Relaxed structures: Im-3m W(100) on Fm-3m CaO(100)

5 cells of W(100) on 4 of CaO(100), with [012] along [011]; the film is strained by −4.0% and −4.0% in the plane and +3.2% along its normal. The learned potential PET-MAD placed the film on the substrate, for up to three pairs of terminations. DFT then relaxed up to 6 Å on each side of the interface, with the rest of the substrate held and the rest of the film rigid, and the same atoms of each slab alone.

The interface (Ca32O32W40), relaxed in r2SCAN+rVV10:
104
Lattice="6.7783 0 0 0 6.7783 0 0 0 44.8" pbc="T T F"
Ca 1.696 1.692 7.158
Ca 5.085 1.692 7.158
O -0.001 3.386 7.189
O 3.389 3.386 7.189
Ca 1.696 5.081 7.158
Ca 5.085 5.081 7.158
O -0.001 6.775 7.189
O 3.389 6.775 7.189
O 1.694 1.694 9.534
O 5.083 1.694 9.534
Ca 0.001 3.388 9.524
Ca 3.39 3.388 9.524
O 1.694 5.084 9.534
O 5.083 5.084 9.534
Ca 0.001 6.777 9.524
Ca 3.39 6.777 9.524
O 0 0 11.916
O 3.389 0 11.916
Ca 1.695 1.695 11.916
Ca 5.084 1.695 11.916
O 0 3.389 11.916
O 3.389 3.389 11.916
Ca 1.695 5.084 11.916
Ca 5.084 5.084 11.916
Ca 0 0 14.313
Ca 3.389 0 14.313
O 1.695 1.695 14.313
O 5.084 1.695 14.313
Ca 0 3.389 14.313
Ca 3.389 3.389 14.313
O 1.695 5.084 14.313
O 5.084 5.084 14.313
O 0 0 16.709
O 3.389 0 16.709
Ca 1.695 1.695 16.709
Ca 5.084 1.695 16.709
O 0 3.389 16.709
O 3.389 3.389 16.709
Ca 1.695 5.084 16.709
Ca 5.084 5.084 16.709
Ca 0 0 19.106
Ca 3.389 0 19.106
O 1.695 1.695 19.106
O 5.084 1.695 19.106
Ca 0 3.389 19.106
Ca 3.389 3.389 19.106
O 1.695 5.084 19.106
O 5.084 5.084 19.106
O 0.001 0 21.493
O 3.39 0 21.46
Ca 1.691 1.686 21.497
Ca 5.075 1.699 21.496
O 0.001 3.389 21.508
O 3.389 3.389 21.494
Ca 1.703 5.08 21.496
Ca 5.088 5.092 21.495
Ca 3.393 6.777 23.809
O 1.658 1.584 23.887
O 4.974 1.734 23.885
Ca 3.39 3.391 23.869
Ca 6.777 3.391 23.859
O 1.803 5.046 23.887
O 5.125 5.191 23.884
Ca 0 6.777 23.867
W 1.566 1.085 26.174
W 4.467 1.826 26.182
W 2.309 4.958 26.182
W 5.217 5.712 26.191
W 0.014 3.363 26.566
W 3.393 6.776 27.803
W 6.145 1.28 27.925
W 2.116 2.754 27.926
W 4.68 4.024 27.916
W 0.636 5.495 27.921
W 1.385 0.688 29.564
W 4.082 2.007 29.564
W 0.004 3.388 29.582
W 2.704 4.771 29.562
W 5.399 6.088 29.564
W 6.109 1.346 31.189
W 2.045 2.716 31.189
W 4.739 4.061 31.188
W 0.676 5.431 31.188
W 3.392 6.777 31.187
W 1.359 0.677 32.833
W 4.071 2.033 32.833
W 0.004 3.389 32.833
W 2.715 4.744 32.833
W 5.426 6.1 32.833
W 3.393 0 34.447
W 6.105 1.356 34.447
W 2.038 2.711 34.447
W 4.749 4.067 34.447
W 0.682 5.423 34.447
W 1.363 0.679 36.112
W 4.074 2.035 36.112
W 0.007 3.391 36.112
W 2.719 4.746 36.112
W 5.43 6.102 36.112
W 3.404 0 37.628
W 6.115 1.355 37.628
W 2.048 2.711 37.628
W 4.759 4.067 37.628
W 0.692 5.423 37.628

The strained slab of Im-3m W(100) alone (W40), relaxed in r2SCAN+rVV10:
40
Lattice="6.7783 0 0 0 6.7783 0 0 0 25.6" pbc="T T F"
W 1.358 0.675 7.071
W 3.858 1.857 7.264
W 0.179 3.177 7.265
W 2.544 4.954 7.265
W 5.632 6.275 7.265
W 4.747 4.065 8.682
W 6.095 1.367 8.858
W 2.048 2.718 8.858
W 0.668 5.412 8.856
W 3.4 6.765 8.859
W 1.358 0.676 10.476
W 4.072 2.046 10.487
W 6.766 3.39 10.487
W 2.728 4.741 10.487
W 5.423 6.084 10.487
W 6.098 1.354 12.114
W 2.036 2.715 12.114
W 4.747 4.066 12.11
W 0.68 5.416 12.114
W 3.397 6.777 12.114
W 1.358 0.676 13.751
W 4.07 2.032 13.751
W 0.003 3.388 13.751
W 2.714 4.743 13.751
W 5.425 6.099 13.751
W 6.104 1.355 15.365
W 2.037 2.711 15.365
W 4.748 4.066 15.365
W 0.681 5.422 15.365
W 3.392 6.777 15.365
W 1.362 0.678 17.03
W 4.073 2.034 17.03
W 0.006 3.39 17.03
W 2.718 4.745 17.03
W 5.429 6.101 17.03
W 6.114 1.355 18.546
W 2.047 2.71 18.546
W 4.758 4.066 18.546
W 0.691 5.422 18.546
W 3.402 6.777 18.546
